Relaxed crystal structures

Ni2SiTe4 (I4/mmm), relaxed in r2SCAN+rVV10:
{"group": "I4/mmm", "cell": {"a": 2.981, "c": 36.795}, "sites": [["Ni", "4e", 0, 0, 0.4683], ["Si", "2a", 0, 0, 0], ["Te", "4e", 0, 0, 0.3014], ["Te", "4e", 0, 0, 0.4003]]}

Ni2SiTe4 (C2/m), relaxed in r2SCAN+rVV10:
{"group": "I2/m", "cell": {"a": 6.632, "b": 3.828, "c": 12.572, "beta": 92.95}, "sites": [["Si", "2a", 0, 0, 0], ["Ni", "4i", 0.9819, 0, 0.2617], ["Te", "4i", 0.3493, 0, 0.3546], ["Te", "4i", 0.3351, 0, 0.8703]]}

Ni2SiTe4 (R-3m), relaxed in r2SCAN+rVV10:
{"group": "R-3m", "cell": {"a": 3.835, "c": 108.611}, "sites": [["Si", "6c", 0, 0, 0.6732], ["Ni", "6c", 0, 0, 0.3478], ["Te", "6c", 0, 0, 0.0266], ["Te", "6c", 0, 0, 0.7186], ["Ni", "6c", 0, 0, 0.3973], ["Te", "6c", 0, 0, 0.076], ["Te", "6c", 0, 0, 0.7677], ["Ni", "6c", 0, 0, 0.4463], ["Te", "6c", 0, 0, 0.1249], ["Te", "6c", 0, 0, 0.8188], ["Si", "3b", 0, 0, 0.5]]}

Ni2SiTe4 (P3m1), relaxed in r2SCAN+rVV10:
{"group": "P3m1", "cell": {"a": 3.905, "c": 12.804}, "sites": [["Te", "1b", "1/3", "2/3", 0], ["Ni", "1a", 0, 0, 0.0973], ["Te", "1c", "2/3", "1/3", 0.198], ["Te", "1b", "1/3", "2/3", 0.4146], ["Ni", "1a", 0, 0, 0.4786], ["Si", "1a", 0, 0, 0.6445], ["Te", "1c", "2/3", "1/3", 0.7571]]}

SiTe2 (P-3m1), no spin, relaxed in r2SCAN+rVV10:
{"group": "P-3m1", "cell": {"a": 3.788, "c": 6.74}, "sites": [["Si", "1a", 0, 0, 0], ["Te", "2d", "1/3", "2/3", 0.2386]]}

Ni2SiTe4 (Pm), relaxed in r2SCAN+rVV10:
{"group": "Pm", "cell": {"a": 6.615, "b": 3.842, "c": 38.114, "beta": 84.55}, "sites": [["Si", "1a", 0.3333, 0, 0.0184], ["Si", "1b", 0.8332, 0.5, 0.0184], ["Ni", "1a", 0.6547, 0, 0.0412], ["Ni", "1b", 0.1548, 0.5, 0.0412], ["Te", "1a", -0.0303, 0, 0.076], ["Te", "1b", 0.4695, 0.5, 0.076], ["Te", "1a", 0.2642, 0, 0.1486], ["Te", "1b", 0.7656, 0.5, 0.1485], ["Ni", "1a", 0.5801, 0, 0.183], ["Ni", "1b", 0.0795, 0.5, 0.1833], ["Te", "1a", -0.106, 0, 0.2182], ["Te", "1b", 0.3952, 0.5, 0.2176], ["Te", "1a", 0.1946, 0, 0.2884], ["Te", "1b", 0.689, 0.5, 0.2891], ["Ni", "1a", 0.5047, 0, 0.3241], ["Ni", "1b", 0.0089, 0.5, 0.322], ["Te", "1a", -0.1719, 0, 0.3563], ["Te", "1b", 0.3154, 0.5, 0.3587], ["Si", "1a", 0.6875, 0, 0.9812], ["Si", "1b", 0.1875, 0.5, 0.9812], ["Ni", "1a", 0.3661, 0, 0.9584], ["Ni", "1b", 0.866, 0.5, 0.9584], ["Te", "1a", 0.051, 0, 0.9236], ["Te", "1b", 0.5512, 0.5, 0.9236], ["Te", "1a", 0.7564, 0, 0.851], ["Te", "1b", 0.2565, 0.5, 0.8509], ["Ni", "1a", 0.4413, 0, 0.8163], ["Ni", "1b", 0.9415, 0.5, 0.8163], ["Te", "1a", 0.1261, 0, 0.7816], ["Te", "1b", 0.6266, 0.5, 0.7816], ["Te", "1a", 0.8311, 0, 0.7109], ["Te", "1b", 0.3321, 0.5, 0.7107], ["Ni", "1a", 0.5169, 0, 0.6767], ["Ni", "1b", 1.0156, 0.5, 0.6765], ["Te", "1a", 0.2024, 0, 0.6423], ["Te", "1b", 0.7001, 0.5, 0.6413], ["Te", "1b", 0.133, 0.5, 0.5616], ["Te", "1b", 0.7038, 0.5, 0.4343], ["Te", "1a", 0.6317, 0, 0.5335], ["Te", "1a", 0.1703, 0, 0.4624], ["Si", "1a", 0.0149, 0, 0.525], ["Si", "1a", 0.5436, 0, 0.471]]}

Ni3Si2Te2 (R-3m), no spin, relaxed in r2SCAN+rVV10:
{"group": "R-3m", "cell": {"a": 3.846, "c": 26.259}, "sites": [["Ni", "3a", 0, 0, 0], ["Si", "6c", 0, 0, 0.6964], ["Ni", "6c", 0, 0, 0.3968], ["Te", "6c", 0, 0, 0.1172]]}

Ni2SiTe4 (R3m), relaxed in r2SCAN+rVV10:
{"group": "R3m", "cell": {"a": 3.862, "c": 108.943}, "sites": [["Ni", "3a", 0, 0, 0], ["Si", "3a", 0, 0, 0.6718], ["Te", "3a", 0, 0, 0.6958], ["Ni", "3a", 0, 0, 0.3741], ["Te", "3a", 0, 0, 0.0533], ["Te", "3a", 0, 0, 0.7445], ["Ni", "3a", 0, 0, 0.4229], ["Te", "3a", 0, 0, 0.1013], ["Te", "3a", 0, 0, 0.795], ["Si", "3a", 0, 0, 0.4761], ["Te", "3a", 0, 0, 0.1572], ["Te", "3a", 0, 0, 0.8506], ["Ni", "3a", 0, 0, 0.5291], ["Te", "3a", 0, 0, 0.2075], ["Te", "3a", 0, 0, 0.899], ["Ni", "3a", 0, 0, 0.5775], ["Te", "3a", 0, 0, 0.2562], ["Te", "3a", 0, 0, 0.9468], ["Ni", "3a", 0, 0, 0.6259], ["Te", "3a", 0, 0, 0.3042], ["Si", "3a", 0, 0, 0.3282]]}

Ni2SiTe4 (P-3m1), relaxed in r2SCAN+rVV10:
{"group": "P-3m1", "cell": {"a": 3.844, "c": 107.913}, "sites": [["Si", "2d", "1/3", "2/3", 0.0073], ["Ni", "2d", "2/3", "1/3", 0.0142], ["Si", "2c", 0, 0, 0.0217], ["Si", "2d", "2/3", "1/3", 0.0357], ["Ni", "2c", 0, 0, 0.0427], ["Te", "2d", "1/3", "2/3", 0.055], ["Te", "2d", "2/3", "1/3", 0.0809], ["Ni", "2c", 0, 0, 0.093], ["Te", "2d", "1/3", "2/3", 0.1051], ["Te", "2d", "2/3", "1/3", 0.1297], ["Ni", "2c", 0, 0, 0.1419], ["Te", "2d", "1/3", "2/3", 0.1539], ["Te", "2d", "2/3", "1/3", 0.1791], ["Ni", "2c", 0, 0, 0.191], ["Te", "2d", "1/3", "2/3", 0.203], ["Te", "2d", "2/3", "1/3", 0.2304], ["Si", "2c", 0, 0, 0.245], ["Te", "2d", "1/3", "2/3", 0.2596], ["Te", "2d", "2/3", "1/3", 0.2869], ["Ni", "2c", 0, 0, 0.2989], ["Te", "2d", "1/3", "2/3", 0.3108], ["Te", "2d", "2/3", "1/3", 0.336], ["Ni", "2c", 0, 0, 0.348], ["Te", "2d", "1/3", "2/3", 0.3602], ["Te", "2d", "2/3", "1/3", 0.3848], ["Ni", "2c", 0, 0, 0.397], ["Te", "2d", "1/3", "2/3", 0.409], ["Te", "2d", "2/3", "1/3", 0.4342], ["Ni", "2c", 0, 0, 0.4461], ["Te", "2d", "1/3", "2/3", 0.4581], ["Te", "2d", "2/3", "1/3", 0.4854], ["Si", "1b", 0, 0, 0.5]]}

Ni2SiTe4 (P21/m), relaxed in r2SCAN+rVV10:
{"group": "P2_1/m", "cell": {"a": 10.574, "b": 3.811, "c": 8.599, "beta": 98.16}, "sites": [["Si", "2e", 0.0583, 0.25, 0.0921], ["Ni", "2e", 0.9638, 0.75, 0.1724], ["Ni", "2e", 0.2643, 0.25, 0.2239], ["Te", "2e", 0.8239, 0.25, 0.2275], ["Te", "2e", 0.1639, 0.75, 0.3623], ["Te", "2e", 0.4997, 0.25, 0.3709], ["Te", "2e", 0.353, 0.75, 0.0733]]}

Ni2SiTe4 (C2/m), relaxed in r2SCAN+rVV10:
{"group": "C2/m", "cell": {"a": 16.52, "b": 3.811, "c": 12.609, "beta": 122.05}, "sites": [["Ni", "4i", 0.1437, 1, 0.4691], ["Ni", "4i", 0.2294, 1, 0.237], ["Si", "4i", 0.2677, 1, 0.4409], ["Te", "4i", 0.1493, 1, 0.6699], ["Te", "4i", 0.1838, 1, 0.0025], ["Te", "4i", 0.3906, 1, 0.8428], ["Te", "4i", 0.4568, 1, 0.6656]]}

Ni2SiTe4 (R-3m), relaxed in r2SCAN+rVV10:
{"group": "R-3m", "cell": {"a": 3.839, "c": 216.703}, "sites": [["Ni", "3a", 0, 0, 0], ["Ni", "3b", 0, 0, 0.5], ["Ni", "6c", 0, 0, 0.0244], ["Ni", "6c", 0, 0, 0.049], ["Ni", "6c", 0, 0, 0.1808], ["Ni", "6c", 0, 0, 0.4077], ["Ni", "6c", 0, 0, 0.4322], ["Si", "6c", 0, 0, 0.1251], ["Si", "6c", 0, 0, 0.1703], ["Si", "6c", 0, 0, 0.4893], ["Te", "6c", 0, 0, 0.0804], ["Te", "6c", 0, 0, 0.1048], ["Te", "6c", 0, 0, 0.1465], ["Te", "6c", 0, 0, 0.2156], ["Te", "6c", 0, 0, 0.2404], ["Te", "6c", 0, 0, 0.265], ["Te", "6c", 0, 0, 0.2903], ["Te", "6c", 0, 0, 0.315], ["Te", "6c", 0, 0, 0.3394], ["Te", "6c", 0, 0, 0.3638], ["Te", "6c", 0, 0, 0.3884], ["Te", "6c", 0, 0, 0.4657]]}
